Relaxed structures: Fm-3m Na2Se(110) on Fddd InOF(011)

3 cells of Na2Se(110) on 2 of InOF(011), with [001] along [01-1]; the film is strained by −1.4% and −1.8% in the plane and +1.0% along its normal. The learned potential PET-MAD placed the film on the substrate, for up to three pairs of terminations. DFT then relaxed up to 6 Å on each side of the interface, with the rest of the substrate held and the rest of the film rigid, and the same atoms of each slab alone.

The interface (48 F, 48 In, 48 Na, 48 O and 24 Se atoms), relaxed in r2SCAN+rVV10:
216
Lattice="6.6107 0 0 0 14.0899 0 0 0 50.4" pbc="T T F"
F 4.369 3.369 6.606
F 4.369 10.414 6.606
O 0.454 5.308 7.303
O 3.788 6.985 7.261
O 0.454 12.353 7.303
O 3.788 14.03 7.261
F 6.495 1.102 7.537
F 6.495 8.147 7.537
In 4.928 5.231 7.688
In 4.928 12.276 7.688
In 1.721 6.915 7.776
In 1.721 13.96 7.776
In 4.474 1.783 8.131
In 4.474 8.828 8.131
In 1.112 3.582 8.351
F 2.927 4.697 8.375
In 1.112 10.627 8.351
F 2.927 11.741 8.375
O 2.282 1.841 8.54
O 2.282 8.886 8.54
O 5.631 3.491 8.807
O 5.631 10.536 8.807
F 5.237 6.237 9.558
F 5.237 13.282 9.558
F 1.619 6.456 9.812
F 1.619 13.501 9.812
O 4.402 1.729 10.41
O 4.402 8.774 10.41
O 1.199 3.531 10.513
O 1.199 10.576 10.513
In 2.31 1.734 10.876
In 5.63 3.465 10.94
In 2.31 8.779 10.876
In 5.63 10.51 10.94
F 0.316 1.062 11.247
F 3.765 4.471 11.231
F 0.316 8.107 11.247
F 3.765 11.516 11.231
In 5.092 7.03 11.526
In 5.092 14.075 11.526
In 1.816 5.255 11.591
In 1.816 12.3 11.591
O 2.958 0 11.972
O 6.263 5.284 11.972
O 2.958 7.045 11.972
O 6.263 12.329 11.972
F 2.385 2.642 12.859
F 5.69 2.642 12.859
F 2.385 9.687 12.859
F 5.69 9.687 12.859
O 5.117 0 13.745
O 1.812 5.284 13.745
O 5.117 7.045 13.745
O 1.812 12.329 13.745
In 2.972 0 14.156
In 6.277 5.284 14.156
In 2.972 7.045 14.156
In 6.277 12.329 14.156
F 1.054 0.881 14.48
F 4.359 4.403 14.48
F 1.054 7.926 14.48
F 4.359 11.448 14.48
In 5.746 1.761 14.803
In 2.441 3.522 14.803
In 5.746 8.806 14.803
In 2.441 10.567 14.803
O 3.601 1.761 15.214
O 0.296 3.522 15.214
O 3.601 8.806 15.214
O 0.296 10.567 15.214
F 3.028 6.164 16.101
F 6.333 6.164 16.101
F 3.028 13.209 16.101
F 6.333 13.209 16.101
O 5.76 1.761 16.987
O 2.455 3.522 16.987
O 5.76 8.806 16.987
O 2.455 10.567 16.987
In 3.615 1.761 17.399
In 0.31 3.522 17.399
In 3.615 8.806 17.399
In 0.31 10.567 17.399
F 1.697 0.881 17.722
F 5.002 4.403 17.722
F 1.697 7.926 17.722
F 5.002 11.448 17.722
In 6.389 0 18.045
In 3.084 5.284 18.045
In 6.389 7.045 18.045
In 3.084 12.329 18.045
O 4.244 0 18.457
O 0.939 5.284 18.457
O 4.244 7.045 18.457
O 0.939 12.329 18.457
F 0.366 2.642 19.343
F 3.671 2.642 19.343
F 0.366 9.687 19.343
F 3.671 9.687 19.343
O 3.058 5.258 20.214
O 6.394 7.034 20.181
O 3.118 12.375 20.227
O 6.444 0.048 20.257
In 4.284 0.076 20.612
In 4.253 7.049 20.585
In 0.989 12.362 20.649
In 0.917 5.288 20.674
F 2.333 7.943 20.852
F 5.675 11.542 20.976
F 2.373 0.966 21.06
F 5.543 4.526 21.093
In 3.8 10.563 21.196
In 3.639 3.498 21.307
In 0.431 8.76 21.289
In 0.436 1.817 21.395
O 1.629 10.539 21.629
O 4.918 1.818 21.734
O 4.926 8.768 21.675
O 1.518 3.592 21.822
F 3.951 6.327 22.508
F 0.815 6.461 22.519
F 4.211 13.447 22.588
F 0.976 13.097 22.681
O 3.959 10.661 23.265
O 3.667 3.457 23.499
O 0.385 8.966 23.526
O 0.472 1.699 23.646
In 1.751 10.561 23.742
In 4.893 1.704 23.942
In 4.904 8.841 23.927
F 6.246 4.403 24.067
F 2.832 8.421 24.084
In 1.58 3.503 24.212
In 4.357 5.316 24.229
In 4.459 12.353 24.366
In 1.053 7.165 24.535
F 2.881 0.921 24.633
F 6.477 11.499 24.602
In 1.028 13.803 24.722
O 2.347 5.531 24.809
O 5.464 6.963 24.887
O 2.451 12.12 24.895
O 5.484 14.017 24.99
F 4.585 10.045 25.73
F 4.701 2.596 25.861
Na 3.08 1.411 26.877
Na 6.258 10.805 26.898
Na 2.904 10.854 26.944
Se 1.194 3.528 26.96
Na 6.093 6.015 27.007
Se 1.244 8.345 26.984
Na 6.013 1.328 27.051
Na 2.743 5.902 27.078
Se 1.199 13.32 27.356
Na 2.835 3.599 29.424
Na 6.168 3.623 29.423
Se 4.501 5.991 29.387
Na 2.884 8.384 29.413
Na 6.16 8.382 29.401
Se 4.521 10.731 29.423
Se 4.501 1.339 29.514
Na 2.899 13.109 29.541
Na 6.114 13.099 29.551
Na 2.868 1.322 31.856
Na 6.148 1.321 31.855
Se 1.204 3.669 31.856
Na 2.868 6.019 31.856
Na 6.148 6.018 31.855
Se 1.204 8.366 31.856
Na 2.868 10.715 31.856
Na 6.148 10.715 31.855
Se 1.204 13.062 31.856
Se 4.509 1.321 34.263
Na 2.843 3.67 34.262
Na 6.173 3.67 34.263
Se 4.509 6.017 34.263
Na 2.843 8.366 34.262
Na 6.173 8.367 34.263
Se 4.509 10.714 34.263
Na 2.843 13.063 34.262
Na 6.173 13.063 34.263
Na 2.868 1.322 36.669
Na 6.148 1.321 36.668
Se 1.204 3.669 36.669
Na 2.868 6.019 36.669
Na 6.148 6.018 36.668
Se 1.204 8.366 36.669
Na 2.868 10.715 36.669
Na 6.148 10.715 36.668
Se 1.204 13.062 36.669
Se 4.509 1.321 39.075
Na 2.843 3.67 39.074
Na 6.173 3.67 39.075
Se 4.509 6.017 39.075
Na 2.843 8.366 39.074
Na 6.173 8.367 39.075
Se 4.509 10.714 39.075
Na 2.843 13.063 39.074
Na 6.173 13.063 39.075
Na 2.88 1.321 41.462
Na 6.127 1.321 41.467
Se 1.2 3.67 41.542
Na 2.88 6.018 41.462
Na 6.127 6.018 41.467
Se 1.2 8.367 41.542
Na 2.88 10.714 41.462
Na 6.127 10.714 41.467
Se 1.2 13.063 41.542
Se 4.501 1.321 43.83
Na 2.965 3.672 43.822
Na 6.037 3.671 43.821
Se 4.501 6.018 43.83
Na 2.965 8.368 43.822
Na 6.037 8.368 43.821
Se 4.501 10.715 43.83
Na 2.965 13.065 43.822
Na 6.037 13.065 43.821

The strained slab of Fm-3m Na2Se(110) alone (48 Na and 24 Se atoms), relaxed in r2SCAN+rVV10:
72
Lattice="6.6107 0 0 0 14.0899 0 0 0 30.24" pbc="T T F"
Na 2.744 1.305 6.766
Na 6.287 1.303 6.769
Se 1.21 3.652 6.757
Na 2.745 5.999 6.766
Na 6.287 6.002 6.77
Se 1.213 8.348 6.758
Na 2.744 10.697 6.772
Na 6.289 10.697 6.764
Se 1.211 13.045 6.756
Se 4.519 1.302 9.051
Na 2.838 3.649 9.118
Na 6.194 3.65 9.124
Se 4.519 5.999 9.052
Na 2.842 8.345 9.12
Na 6.197 8.347 9.122
Se 4.521 10.695 9.051
Na 2.841 13.043 9.119
Na 6.196 13.043 9.122
Na 2.881 1.301 11.511
Na 6.162 1.301 11.51
Se 1.217 3.649 11.511
Na 2.881 5.998 11.511
Na 6.162 5.997 11.51
Se 1.217 8.345 11.511
Na 2.881 10.695 11.511
Na 6.162 10.694 11.51
Se 1.217 13.042 11.511
Se 4.523 1.3 13.917
Na 2.856 3.649 13.916
Na 6.186 3.65 13.917
Se 4.523 5.997 13.917
Na 2.856 8.346 13.916
Na 6.186 8.346 13.917
Se 4.523 10.694 13.917
Na 2.856 13.042 13.916
Na 6.186 13.043 13.917
Na 2.881 1.301 16.323
Na 6.162 1.301 16.322
Se 1.217 3.649 16.323
Na 2.881 5.998 16.323
Na 6.162 5.997 16.322
Se 1.217 8.345 16.323
Na 2.881 10.695 16.323
Na 6.162 10.694 16.322
Se 1.217 13.042 16.323
Se 4.523 1.3 18.729
Na 2.856 3.649 18.728
Na 6.186 3.65 18.729
Se 4.523 5.997 18.729
Na 2.856 8.346 18.728
Na 6.186 8.346 18.729
Se 4.523 10.694 18.729
Na 2.856 13.042 18.728
Na 6.186 13.043 18.729
Na 2.894 1.301 21.116
Na 6.14 1.3 21.121
Na 2.894 5.997 21.116
Na 6.14 5.997 21.121
Na 2.894 10.694 21.116
Na 6.14 10.694 21.121
Se 1.214 3.649 21.196
Se 1.214 8.346 21.196
Se 1.214 13.043 21.196
Se 4.514 1.301 23.484
Na 2.979 3.651 23.476
Na 6.05 3.651 23.474
Se 4.514 5.998 23.484
Na 2.979 8.348 23.476
Na 6.05 8.347 23.474
Se 4.514 10.694 23.484
Na 2.979 13.044 23.476
Na 6.05 13.044 23.474
